Relaxed structures from a DFT study of interstitial H at the Si core of the basal 30° Shockley partial in SiC (P63mc)

They can include metastable forms and reference structures, such as a clean host or a free molecule. Learned potentials proposed many of the starting structures, and made any amorphous part.

The defect in the perfect supercell (C448HSi448, net moment 1 μB), relaxed in r2SCAN:
897
Lattice="18.6574 -20.1532 -1.5388 18.6574 20.1532 1.5388 0 0 12.3107" pbc="T T T"
Si 17.759 -17.635 0.011
C 17.765 -15.743 -0.002
Si 15.987 -15.115 -0.001
Si 21.322 -15.117 -0.002
C 15.991 -13.228 0
C 21.322 -13.23 -0.002
Si 14.213 -12.596 0
Si 19.545 -12.597 -0.001
Si 24.877 -12.597 -0.001
C 14.215 -10.702 0
C 19.546 -10.704 0
C 24.876 -10.703 0
Si 10.661 -10.078 0.001
Si 15.992 -10.078 0
Si 21.323 -10.079 0
Si 26.653 -10.078 0
C 10.662 -8.19 0
C 15.992 -8.19 0
C 21.322 -8.19 -0.001
C 26.652 -8.19 0
Si 7.109 -7.56 0
Si 12.439 -7.559 0
Si 17.769 -7.559 -0.001
Si 23.099 -7.559 0
Si 28.429 -7.559 0
C 7.109 -5.664 -0.002
C 12.439 -5.664 -0.001
C 17.769 -5.665 -0.001
C 23.098 -5.664 0
C 28.428 -5.664 0
Si 5.334 -5.042 0
Si 10.663 -5.04 -0.001
Si 15.992 -5.04 -0.001
Si 21.322 -5.04 -0.001
Si 26.651 -5.04 0
Si 31.98 -5.04 0.001
C 5.336 -3.153 0
C 10.663 -3.152 -0.001
C 15.993 -3.152 -0.001
C 21.322 -3.152 0
C 26.651 -3.151 0.001
C 31.98 -3.151 0.002
Si 3.566 -2.528 0.009
Si 8.888 -2.52 -0.001
Si 14.216 -2.52 -0.001
Si 19.545 -2.52 0
Si 24.874 -2.52 0
Si 30.202 -2.52 0.002
C 3.567 -0.633 0.007
C 8.889 -0.626 -0.001
C 14.217 -0.626 -0.001
C 19.546 -0.625 0
C 24.874 -0.626 0.001
C 30.202 -0.626 0.002
C 35.498 -0.636 0.009
Si 5.352 0.003 0.002
Si 10.665 -0.001 -0.001
Si 15.993 -0.001 0
Si 21.322 -0.001 0
Si 26.65 -0.001 0.001
Si 31.975 0.001 0.003
Si 37.221 -0.005 0.105
C 18.655 -18.266 1.542
Si 20.431 -17.633 1.542
C 15.1 -15.739 1.538
C 20.432 -15.741 1.536
Si 18.655 -15.116 1.538
C 13.325 -13.227 1.539
C 18.656 -13.229 1.538
C 23.988 -13.229 1.537
Si 16.879 -12.596 1.539
Si 22.211 -12.597 1.538
C 11.549 -10.702 1.539
C 16.88 -10.702 1.539
C 22.211 -10.703 1.538
Si 13.326 -10.078 1.539
Si 18.657 -10.078 1.539
Si 23.988 -10.078 1.539
C 7.996 -8.189 1.539
C 13.327 -8.19 1.538
C 18.657 -8.19 1.538
C 23.987 -8.19 1.539
C 29.318 -8.19 1.539
Si 9.774 -7.559 1.539
Si 15.104 -7.559 1.538
Si 20.434 -7.559 1.538
Si 25.764 -7.559 1.539
C 9.773 -5.664 1.538
C 15.104 -5.664 1.538
C 20.433 -5.664 1.538
C 25.763 -5.664 1.539
C 31.093 -5.664 1.54
Si 7.998 -5.041 1.538
Si 13.327 -5.04 1.538
Si 18.657 -5.04 1.538
Si 23.986 -5.04 1.539
Si 29.315 -5.04 1.539
C 7.999 -3.152 1.538
C 13.328 -3.152 1.538
C 18.657 -3.152 1.538
C 23.986 -3.152 1.539
C 29.316 -3.152 1.54
Si 6.226 -2.521 1.54
Si 11.552 -2.52 1.538
Si 16.881 -2.52 1.538
Si 22.21 -2.52 1.539
Si 27.538 -2.52 1.54
Si 32.864 -2.521 1.543
C 0.889 -0.631 1.549
C 6.226 -0.627 1.54
C 11.553 -0.626 1.538
C 16.881 -0.625 1.538
C 22.21 -0.625 1.539
C 27.538 -0.625 1.541
C 32.86 -0.626 1.546
Si 2.669 0.004 1.542
Si 8.005 -0.001 1.539
Si 13.33 -0.001 1.538
Si 18.658 -0.001 1.539
Si 23.986 -0.001 1.54
Si 29.314 -0.001 1.541
C 2.667 1.886 1.539
C 8 1.887 1.537
C 13.329 1.887 1.538
C 18.657 1.888 1.539
C 23.986 1.888 1.539
C 29.314 1.888 1.541
C 34.641 1.888 1.542
Si 4.449 2.519 1.538
Si 9.777 2.518 1.538
Si 15.105 2.518 1.538
Si 20.434 2.518 1.539
Si 25.762 2.518 1.54
Si 31.091 2.519 1.541
C 4.441 4.411 1.536
C 9.773 4.413 1.537
C 15.104 4.414 1.538
C 20.433 4.414 1.538
C 25.763 4.413 1.539
C 31.092 4.413 1.539
Si 7.997 5.037 1.537
Si 13.327 5.037 1.538
Si 18.657 5.037 1.538
Si 23.986 5.037 1.539
Si 29.315 5.037 1.539
C 7.996 6.925 1.538
C 13.327 6.926 1.538
C 18.657 6.927 1.539
C 23.987 6.926 1.539
C 29.317 6.926 1.539
Si 11.55 7.557 1.538
Si 16.88 7.557 1.539
Si 22.21 7.557 1.539
Si 27.54 7.557 1.539
C 11.55 9.451 1.539
C 16.881 9.453 1.54
C 22.211 9.453 1.54
C 27.541 9.451 1.539
Si 13.326 10.075 1.539
Si 18.657 10.076 1.54
Si 23.988 10.075 1.539
C 13.326 11.964 1.54
C 18.657 11.967 1.539
C 23.988 11.966 1.538
Si 15.102 12.594 1.54
Si 20.434 12.595 1.539
C 15.101 14.49 1.54
C 20.433 14.494 1.538
Si 18.657 15.113 1.539
C 18.657 17.018 1.543
Si 16.864 17.624 1.543
Si 34.626 0.003 1.557
Si 17.765 -17.632 3.078
C 17.765 -15.739 3.076
Si 15.988 -15.114 3.077
Si 21.322 -15.116 3.075
C 15.99 -13.227 3.078
C 21.322 -13.229 3.076
Si 14.213 -12.596 3.078
Si 19.545 -12.597 3.077
Si 24.877 -12.597 3.076
C 14.215 -10.702 3.078
C 19.546 -10.703 3.077
C 24.876 -10.703 3.077
Si 10.661 -10.078 3.078
Si 15.992 -10.078 3.078
Si 21.323 -10.079 3.077
Si 26.653 -10.078 3.078
C 10.661 -8.19 3.077
C 15.992 -8.19 3.077
C 21.322 -8.19 3.077
C 26.652 -8.19 3.078
Si 7.108 -7.559 3.077
Si 12.438 -7.559 3.077
Si 17.769 -7.559 3.077
Si 23.099 -7.559 3.077
Si 28.429 -7.559 3.078
C 7.108 -5.664 3.076
C 12.439 -5.664 3.077
C 17.769 -5.664 3.077
C 23.098 -5.665 3.077
C 28.428 -5.664 3.078
Si 5.332 -5.041 3.077
Si 10.663 -5.04 3.077
Si 15.992 -5.04 3.077
Si 21.322 -5.04 3.077
Si 26.651 -5.04 3.078
Si 31.98 -5.041 3.079
C 5.332 -3.151 3.077
C 10.663 -3.152 3.077
C 15.993 -3.151 3.077
C 21.322 -3.152 3.078
C 26.651 -3.151 3.079
C 31.98 -3.152 3.081
Si 3.558 -2.521 3.08
Si 8.888 -2.52 3.077
Si 14.216 -2.52 3.077
Si 19.545 -2.52 3.077
Si 24.874 -2.52 3.078
Si 30.202 -2.52 3.08
C 3.554 -0.626 3.073
C 8.889 -0.626 3.077
C 14.217 -0.625 3.077
C 19.546 -0.626 3.078
C 24.874 -0.626 3.079
C 30.2 -0.626 3.081
C 35.533 -0.626 3.082
Si 5.334 0 3.077
Si 10.666 -0.001 3.077
Si 15.993 -0.001 3.077
Si 21.322 -0.001 3.078
Si 26.65 -0.001 3.079
Si 31.973 0 3.084
Si 37.307 0.004 3.091
C 5.333 1.887 3.076
C 10.664 1.887 3.076
C 15.993 1.888 3.077
C 21.322 1.888 3.078
C 26.65 1.887 3.079
C 31.978 1.888 3.081
Si 7.111 2.519 3.075
Si 12.441 2.519 3.077
Si 17.769 2.519 3.077
Si 23.098 2.519 3.078
Si 28.425 2.519 3.079
Si 33.752 2.522 3.081
C 7.107 4.413 3.075
C 12.439 4.413 3.076
C 17.769 4.414 3.077
C 23.098 4.414 3.078
C 28.427 4.414 3.078
Si 5.331 5.037 3.075
Si 10.662 5.037 3.076
Si 15.992 5.037 3.077
Si 21.322 5.037 3.077
Si 26.651 5.037 3.078
Si 31.979 5.038 3.078
C 10.662 6.926 3.077
C 15.992 6.926 3.078
C 21.322 6.927 3.078
C 26.652 6.926 3.078
Si 8.885 7.557 3.077
Si 14.215 7.557 3.078
Si 19.545 7.557 3.078
Si 24.875 7.557 3.078
Si 30.205 7.557 3.078
C 8.884 9.451 3.078
C 14.216 9.452 3.078
C 19.546 9.453 3.079
C 24.876 9.452 3.078
Si 10.661 10.075 3.078
Si 15.992 10.075 3.079
Si 21.323 10.075 3.078
Si 26.653 10.075 3.078
C 15.992 11.966 3.079
C 21.322 11.966 3.078
Si 12.437 12.594 3.079
Si 17.768 12.595 3.078
Si 23.1 12.594 3.078
C 17.768 14.495 3.077
C 23.099 14.49 3.077
Si 15.987 15.11 3.08
Si 21.324 15.109 3.079
C 15.987 16.999 3.082
C 21.324 17.002 3.079
Si 19.548 17.627 3.091
Si 18.652 -20.15 4.609
C 18.656 -18.265 4.615
Si 20.432 -17.631 4.611
C 15.1 -15.739 4.615
C 20.432 -15.74 4.613
Si 18.655 -15.115 4.614
C 13.325 -13.227 4.617
C 18.656 -13.228 4.616
C 23.988 -13.229 4.615
Si 16.879 -12.596 4.616
Si 22.211 -12.597 4.615
C 11.549 -10.702 4.617
C 16.88 -10.702 4.617
C 22.211 -10.703 4.616
Si 13.326 -10.078 4.617
Si 18.657 -10.078 4.617
Si 23.988 -10.078 4.616
C 7.996 -8.19 4.616
C 13.327 -8.19 4.616
C 18.657 -8.19 4.616
C 23.987 -8.19 4.616
C 29.318 -8.19 4.617
Si 9.774 -7.559 4.616
Si 15.104 -7.559 4.616
Si 20.434 -7.559 4.616
Si 25.764 -7.559 4.617
C 9.773 -5.664 4.615
C 15.104 -5.664 4.616
C 20.433 -5.664 4.616
C 25.763 -5.664 4.616
C 31.094 -5.664 4.618
Si 7.998 -5.041 4.615
Si 13.327 -5.04 4.615
Si 18.657 -5.04 4.616
Si 23.986 -5.04 4.616
Si 29.316 -5.04 4.617
C 7.998 -3.152 4.615
C 13.328 -3.152 4.616
C 18.657 -3.152 4.616
C 23.986 -3.152 4.617
C 29.316 -3.152 4.618
Si 6.224 -2.52 4.615
Si 11.553 -2.52 4.615
Si 16.881 -2.52 4.616
Si 22.21 -2.52 4.616
Si 27.538 -2.52 4.618
Si 32.868 -2.52 4.619
C 0.89 -0.626 4.617
C 6.223 -0.626 4.614
C 11.554 -0.625 4.615
C 16.881 -0.625 4.616
C 22.21 -0.625 4.617
C 27.538 -0.625 4.618
C 32.868 -0.625 4.62
Si 2.669 0.001 4.613
Si 8.002 -0.001 4.615
Si 13.33 -0.001 4.616
Si 18.658 -0.001 4.617
Si 23.986 -0.001 4.617
Si 29.313 -0.001 4.619
Si 34.642 0 4.621
C 2.666 1.887 4.614
C 7.999 1.887 4.614
C 13.329 1.887 4.615
C 18.657 1.888 4.616
C 23.986 1.888 4.617
C 29.314 1.888 4.618
C 34.645 1.888 4.618
Si 4.445 2.517 4.614
Si 9.777 2.518 4.615
Si 15.105 2.518 4.616
Si 20.434 2.518 4.617
Si 25.762 2.518 4.617
Si 31.089 2.518 4.619
C 4.441 4.411 4.613
C 9.773 4.413 4.614
C 15.104 4.414 4.616
C 20.433 4.414 4.616
C 25.762 4.413 4.617
C 31.092 4.413 4.616
Si 7.997 5.037 4.614
Si 13.327 5.037 4.615
Si 18.657 5.037 4.616
Si 23.986 5.037 4.617
Si 29.315 5.037 4.617
C 7.996 6.926 4.615
C 13.327 6.926 4.616
C 18.657 6.927 4.617
C 23.987 6.926 4.617
C 29.317 6.926 4.617
Si 11.55 7.557 4.616
Si 16.88 7.557 4.617
Si 22.21 7.557 4.617
Si 27.54 7.557 4.617
C 11.55 9.451 4.617
C 16.88 9.452 4.617
C 22.211 9.452 4.617
C 27.541 9.451 4.617
Si 13.326 10.075 4.617
Si 18.657 10.076 4.617
Si 23.988 10.075 4.617
C 13.326 11.964 4.617
C 18.657 11.966 4.617
C 23.988 11.964 4.617
Si 15.102 12.594 4.618
Si 20.434 12.594 4.617
C 15.101 14.489 4.618
C 20.433 14.49 4.616
Si 18.656 15.111 4.619
C 18.655 17.001 4.621
Si 16.876 17.632 4.621
Si 17.762 -17.633 6.149
C 17.765 -15.741 6.153
Si 15.988 -15.115 6.154
Si 21.323 -15.116 6.151
C 15.991 -13.228 6.155
C 21.322 -13.229 6.155
Si 14.213 -12.596 6.155
Si 19.545 -12.597 6.155
Si 24.877 -12.597 6.154
C 14.215 -10.702 6.156
C 19.546 -10.703 6.155
C 24.876 -10.703 6.155
Si 10.661 -10.078 6.156
Si 15.992 -10.078 6.155
Si 21.323 -10.079 6.155
Si 26.653 -10.078 6.155
C 10.661 -8.19 6.155
C 15.992 -8.19 6.155
C 21.322 -8.19 6.155
C 26.652 -8.19 6.155
Si 7.108 -7.559 6.155
Si 12.439 -7.559 6.155
Si 17.769 -7.559 6.155
Si 23.099 -7.559 6.155
Si 28.429 -7.559 6.156
C 7.108 -5.664 6.154
C 12.439 -5.664 6.154
C 17.769 -5.665 6.154
C 23.098 -5.664 6.155
C 28.428 -5.664 6.156
Si 5.332 -5.041 6.154
Si 10.663 -5.04 6.154
Si 15.992 -5.04 6.154
Si 21.322 -5.04 6.155
Si 26.651 -5.04 6.156
Si 31.981 -5.04 6.156
C 5.333 -3.151 6.154
C 10.664 -3.152 6.154
C 15.993 -3.152 6.155
C 21.322 -3.152 6.155
C 26.651 -3.152 6.156
C 31.982 -3.151 6.157
Si 3.558 -2.52 6.152
Si 8.889 -2.52 6.153
Si 14.217 -2.52 6.154
Si 19.545 -2.52 6.155
Si 24.874 -2.52 6.156
Si 30.203 -2.52 6.157
C 3.557 -0.626 6.15
C 8.89 -0.626 6.152
C 14.217 -0.625 6.155
C 19.546 -0.625 6.155
C 24.874 -0.626 6.156
C 30.202 -0.626 6.157
C 35.535 -0.625 6.157
Si 5.336 0.001 6.15
Si 10.666 -0.001 6.154
Si 15.993 -0.001 6.155
Si 21.322 -0.001 6.156
Si 26.649 -0.001 6.157
Si 31.976 0.001 6.156
C 5.334 1.887 6.152
C 10.665 1.887 6.153
C 15.993 1.888 6.155
C 21.322 1.888 6.156
C 26.65 1.887 6.157
C 31.979 1.888 6.157
Si 7.111 2.519 6.153
Si 12.441 2.519 6.154
Si 17.769 2.519 6.155
Si 23.098 2.519 6.156
Si 28.425 2.519 6.157
Si 33.753 2.521 6.156
C 7.108 4.413 6.152
C 12.439 4.413 6.154
C 17.769 4.414 6.155
C 23.098 4.414 6.155
C 28.427 4.414 6.156
Si 5.332 5.037 6.152
Si 10.662 5.037 6.153
Si 15.992 5.037 6.155
Si 21.321 5.037 6.155
Si 26.651 5.037 6.155
Si 31.98 5.038 6.155
C 10.662 6.926 6.154
C 15.992 6.926 6.155
C 21.322 6.927 6.156
C 26.652 6.926 6.156
Si 8.885 7.557 6.154
Si 14.215 7.557 6.155
Si 19.545 7.557 6.156
Si 24.875 7.557 6.156
Si 30.205 7.557 6.156
C 8.884 9.451 6.155
C 14.215 9.452 6.156
C 19.545 9.454 6.157
C 24.876 9.452 6.156
Si 10.661 10.075 6.156
Si 15.992 10.075 6.156
Si 21.323 10.075 6.156
Si 26.653 10.075 6.156
C 15.991 11.964 6.157
C 21.323 11.965 6.156
Si 12.437 12.594 6.156
Si 17.767 12.594 6.157
Si 23.1 12.594 6.155
C 17.767 14.49 6.157
C 23.099 14.49 6.154
Si 15.989 15.111 6.157
Si 21.323 15.112 6.155
C 15.989 17.001 6.158
C 21.323 17.002 6.155
Si 19.547 17.633 6.159
C 18.654 -18.269 7.691
Si 20.435 -17.635 7.684
C 15.1 -15.74 7.693
C 20.433 -15.746 7.691
Si 18.655 -15.118 7.692
C 13.325 -13.228 7.694
C 18.656 -13.231 7.694
C 23.988 -13.229 7.693
Si 16.879 -12.597 7.694
Si 22.211 -12.597 7.693
C 11.549 -10.702 7.695
C 16.88 -10.703 7.694
C 22.211 -10.703 7.694
Si 13.326 -10.078 7.694
Si 18.657 -10.079 7.694
Si 23.988 -10.079 7.694
C 7.996 -8.19 7.694
C 13.327 -8.19 7.694
C 18.657 -8.191 7.694
C 23.987 -8.19 7.694
C 29.318 -8.19 7.695
Si 9.774 -7.559 7.694
Si 15.104 -7.559 7.694
Si 20.434 -7.559 7.694
Si 25.764 -7.559 7.694
C 9.774 -5.664 7.693
C 15.104 -5.664 7.693
C 20.433 -5.665 7.694
C 25.763 -5.664 7.694
C 31.093 -5.664 7.695
Si 7.998 -5.041 7.692
Si 13.327 -5.04 7.693
Si 18.657 -5.04 7.693
Si 23.986 -5.04 7.694
Si 29.316 -5.04 7.695
C 7.999 -3.152 7.692
C 13.328 -3.152 7.693
C 18.657 -3.152 7.694
C 23.986 -3.152 7.694
C 29.316 -3.152 7.695
Si 6.226 -2.521 7.69
Si 11.552 -2.52 7.693
Si 16.881 -2.52 7.694
Si 22.21 -2.52 7.694
Si 27.538 -2.52 7.695
Si 32.867 -2.519 7.696
C 0.893 -0.626 7.682
C 6.231 -0.626 7.686
C 11.553 -0.625 7.693
C 16.881 -0.625 7.694
C 22.21 -0.625 7.695
C 27.539 -0.625 7.696
C 32.865 -0.624 7.695
Si 2.67 0.004 7.68
Si 8.008 0 7.689
Si 13.33 -0.001 7.693
Si 18.658 -0.001 7.694
Si 23.986 -0.001 7.695
Si 29.314 -0.001 7.696
Si 34.636 0.003 7.687
C 2.669 1.887 7.689
C 8.001 1.887 7.691
C 13.329 1.887 7.693
C 18.657 1.888 7.694
C 23.986 1.888 7.695
C 29.315 1.888 7.696
C 34.644 1.889 7.694
Si 4.449 2.519 7.689
Si 9.778 2.518 7.692
Si 15.105 2.518 7.693
Si 20.434 2.518 7.694
Si 25.762 2.518 7.695
Si 31.091 2.519 7.695
C 4.442 4.412 7.691
C 9.774 4.413 7.692
C 15.104 4.414 7.693
C 20.433 4.414 7.694
C 25.763 4.413 7.694
C 31.092 4.413 7.694
Si 7.997 5.037 7.691
Si 13.327 5.037 7.693
Si 18.657 5.037 7.694
Si 23.986 5.037 7.694
Si 29.315 5.037 7.694
C 7.996 6.926 7.693
C 13.327 6.926 7.694
C 18.657 6.927 7.694
C 23.987 6.926 7.694
C 29.317 6.926 7.695
Si 11.55 7.557 7.694
Si 16.88 7.557 7.694
Si 22.21 7.557 7.695
Si 27.54 7.557 7.694
C 11.55 9.451 7.695
C 16.881 9.453 7.695
C 22.211 9.453 7.695
C 27.541 9.451 7.695
Si 13.326 10.075 7.695
Si 18.657 10.076 7.696
Si 23.988 10.075 7.695
C 13.326 11.964 7.695
C 18.657 11.967 7.696
C 23.988 11.964 7.694
Si 15.102 12.594 7.695
Si 20.434 12.594 7.694
C 15.102 14.49 7.696
C 20.433 14.49 7.693
Si 18.657 15.113 7.694
C 18.656 17.003 7.698
Si 16.877 17.634 7.696
Si 17.758 -17.636 9.231
C 17.766 -15.746 9.231
Si 15.987 -15.116 9.232
Si 21.322 -15.118 9.229
C 15.991 -13.229 9.233
C 21.322 -13.231 9.232
Si 14.213 -12.597 9.233
Si 19.545 -12.598 9.232
Si 24.877 -12.597 9.232
C 14.215 -10.703 9.233
C 19.546 -10.704 9.233
C 24.877 -10.703 9.233
Si 10.661 -10.078 9.233
Si 15.992 -10.079 9.233
Si 21.323 -10.079 9.233
Si 26.653 -10.078 9.233
C 10.661 -8.19 9.233
C 15.992 -8.19 9.233
C 21.322 -8.191 9.233
C 26.652 -8.19 9.233
Si 7.109 -7.56 9.233
Si 12.439 -7.559 9.233
Si 17.769 -7.559 9.232
Si 23.099 -7.559 9.233
Si 28.429 -7.559 9.233
C 7.109 -5.665 9.232
C 12.439 -5.664 9.232
C 17.769 -5.665 9.232
C 23.098 -5.665 9.233
C 28.428 -5.664 9.233
Si 5.335 -5.043 9.23
Si 10.663 -5.04 9.232
Si 15.992 -5.04 9.232
Si 21.322 -5.04 9.232
Si 26.651 -5.04 9.233
Si 31.98 -5.04 9.233
C 5.336 -3.154 9.231
C 10.664 -3.152 9.232
C 15.993 -3.152 9.232
C 21.322 -3.152 9.233
C 26.651 -3.151 9.234
C 31.981 -3.151 9.234
Si 3.566 -2.53 9.221
Si 8.889 -2.52 9.231
Si 14.216 -2.52 9.232
Si 19.545 -2.52 9.233
Si 24.874 -2.52 9.233
Si 30.202 -2.52 9.234
C 3.581 -0.637 9.203
C 8.889 -0.626 9.231
C 14.217 -0.625 9.232
C 19.545 -0.626 9.233
C 24.874 -0.626 9.234
C 30.202 -0.626 9.235
C 35.52 -0.626 9.231
Si 5.359 0.003 9.222
Si 10.666 -0.001 9.232
Si 15.993 -0.001 9.233
Si 21.322 -0.001 9.233
Si 26.65 -0.001 9.234
Si 31.975 0.001 9.234
Si 37.27 0.008 9.165
C 5.338 1.888 9.228
C 10.665 1.887 9.231
C 15.993 1.888 9.232
C 21.322 1.888 9.233
C 26.65 1.887 9.234
C 31.979 1.888 9.234
Si 7.115 2.521 9.229
Si 12.441 2.519 9.232
Si 17.769 2.519 9.233
Si 23.098 2.519 9.233
Si 28.426 2.519 9.234
Si 33.752 2.521 9.231
C 7.108 4.414 9.23
C 12.439 4.413 9.232
C 17.769 4.414 9.232
C 23.098 4.414 9.233
C 28.427 4.414 9.233
Si 5.332 5.037 9.229
Si 10.662 5.037 9.231
Si 15.992 5.037 9.232
Si 21.322 5.037 9.233
Si 26.651 5.037 9.233
Si 31.98 5.037 9.233
C 10.662 6.926 9.232
C 15.992 6.926 9.233
C 21.322 6.927 9.233
C 26.652 6.926 9.233
Si 8.885 7.557 9.232
Si 14.215 7.557 9.233
Si 19.545 7.557 9.233
Si 24.875 7.557 9.233
Si 30.205 7.557 9.233
C 8.885 9.451 9.233
C 14.216 9.453 9.234
C 19.546 9.453 9.234
C 24.876 9.452 9.234
Si 10.661 10.075 9.233
Si 15.992 10.076 9.234
Si 21.323 10.075 9.234
Si 26.653 10.075 9.233
C 15.993 11.967 9.234
C 21.322 11.966 9.234
Si 12.437 12.594 9.234
Si 17.769 12.598 9.236
Si 23.1 12.594 9.233
C 17.77 14.499 9.238
C 23.099 14.49 9.232
Si 15.988 15.113 9.234
Si 21.324 15.11 9.23
C 15.991 17.003 9.236
C 21.324 17.001 9.23
Si 19.55 17.635 9.229
Si 2.817 -0.005 10.747
C 18.65 -18.279 10.777
Si 20.437 -17.633 10.779
C 15.1 -15.74 10.771
C 20.431 -15.746 10.767
Si 18.653 -15.118 10.77
C 13.325 -13.228 10.772
C 18.656 -13.231 10.771
C 23.988 -13.229 10.77
Si 16.879 -12.597 10.772
Si 22.211 -12.597 10.77
C 11.549 -10.702 10.772
C 16.88 -10.703 10.772
C 22.211 -10.704 10.771
Si 13.326 -10.078 10.772
Si 18.657 -10.079 10.772
Si 23.988 -10.079 10.771
C 7.996 -8.19 10.772
C 13.327 -8.19 10.771
C 18.657 -8.191 10.771
C 23.987 -8.19 10.772
C 29.318 -8.189 10.772
Si 9.774 -7.559 10.771
Si 15.104 -7.559 10.771
Si 20.434 -7.559 10.771
Si 25.764 -7.559 10.772
C 9.774 -5.664 10.771
C 15.104 -5.664 10.771
C 20.433 -5.664 10.771
C 25.763 -5.664 10.772
C 31.093 -5.663 10.772
Si 7.999 -5.042 10.77
Si 13.327 -5.04 10.771
Si 18.657 -5.04 10.771
Si 23.986 -5.04 10.771
Si 29.315 -5.04 10.772
C 7.999 -3.153 10.77
C 13.328 -3.152 10.771
C 18.657 -3.152 10.771
C 23.986 -3.152 10.772
C 29.316 -3.151 10.773
Si 6.226 -2.522 10.77
Si 11.552 -2.52 10.771
Si 16.881 -2.52 10.771
Si 22.21 -2.52 10.772
Si 27.538 -2.52 10.773
Si 32.864 -2.52 10.773
C 0.869 -0.576 10.753
C 6.227 -0.627 10.77
C 11.553 -0.625 10.771
C 16.881 -0.625 10.772
C 22.21 -0.625 10.772
C 27.539 -0.625 10.773
C 32.865 -0.625 10.774
Si 8.006 -0.001 10.771
Si 13.329 -0.001 10.771
Si 18.658 -0.001 10.772
Si 23.986 -0.001 10.773
Si 29.314 -0.001 10.774
Si 34.632 0.004 10.77
C 2.674 1.873 10.768
C 8 1.887 10.77
C 13.329 1.887 10.771
C 18.657 1.888 10.772
C 23.986 1.888 10.773
C 29.314 1.888 10.773
C 34.642 1.887 10.774
Si 4.459 2.518 10.769
Si 9.778 2.518 10.77
Si 15.105 2.518 10.771
Si 20.434 2.518 10.772
Si 25.762 2.518 10.773
Si 31.09 2.518 10.773
C 4.441 4.41 10.768
C 9.773 4.413 10.77
C 15.104 4.413 10.771
C 20.433 4.414 10.772
C 25.763 4.413 10.772
C 31.092 4.413 10.772
Si 7.998 5.038 10.77
Si 13.327 5.037 10.771
Si 18.657 5.037 10.771
Si 23.986 5.037 10.772
Si 29.315 5.037 10.772
C 7.996 6.926 10.771
C 13.327 6.926 10.771
C 18.657 6.927 10.772
C 23.987 6.926 10.772
C 29.317 6.926 10.772
Si 11.55 7.557 10.771
Si 16.88 7.557 10.772
Si 22.21 7.557 10.772
Si 27.54 7.557 10.772
C 11.55 9.451 10.772
C 16.881 9.453 10.773
C 22.211 9.453 10.773
C 27.541 9.451 10.772
Si 13.326 10.075 10.773
Si 18.657 10.076 10.773
Si 23.988 10.075 10.773
C 13.326 11.964 10.773
C 18.657 11.967 10.773
C 23.988 11.965 10.772
Si 15.102 12.595 10.773
Si 20.433 12.596 10.772
C 15.101 14.49 10.772
C 20.434 14.496 10.772
Si 18.659 15.12 10.777
C 18.664 17.032 10.786
Si 16.87 17.635 10.774
H 1.064 0.485 11.016
C 5.337 1.887 12.311
C 10.664 1.887 12.309
C 15.993 1.887 12.31
C 21.322 1.888 12.311
C 26.65 1.887 12.312
C 31.978 1.887 12.313
Si 7.114 2.52 12.31
Si 12.441 2.519 12.309
Si 17.769 2.519 12.31
Si 23.098 2.519 12.311
Si 28.426 2.519 12.312
Si 33.751 2.521 12.314
C 7.108 4.413 12.308
C 12.439 4.413 12.309
C 17.769 4.414 12.31
C 23.098 4.414 12.311
C 28.427 4.413 12.311
Si 5.332 5.037 12.309
Si 10.662 5.037 12.309
Si 15.992 5.037 12.31
Si 21.322 5.037 12.31
Si 26.651 5.037 12.311
Si 31.979 5.037 12.311
C 10.662 6.926 12.31
C 15.992 6.926 12.311
C 21.322 6.927 12.311
C 26.652 6.926 12.311
Si 8.885 7.557 12.31
Si 14.215 7.557 12.31
Si 19.545 7.557 12.311
Si 24.875 7.557 12.311
Si 30.205 7.557 12.311
C 8.885 9.451 12.311
C 14.216 9.452 12.311
C 19.546 9.454 12.312
C 24.876 9.452 12.311
Si 10.661 10.075 12.311
Si 15.992 10.076 12.312
Si 21.323 10.076 12.311
Si 26.654 10.075 12.311
C 15.992 11.966 12.312
C 21.322 11.967 12.311
Si 12.437 12.594 12.311
Si 17.768 12.596 12.311
Si 23.1 12.595 12.311
C 17.767 14.496 12.312
C 23.098 14.494 12.309
Si 15.986 15.111 12.311
Si 21.322 15.112 12.31
C 15.987 17.002 12.312
C 21.327 17.017 12.312
Si 19.559 17.614 12.33
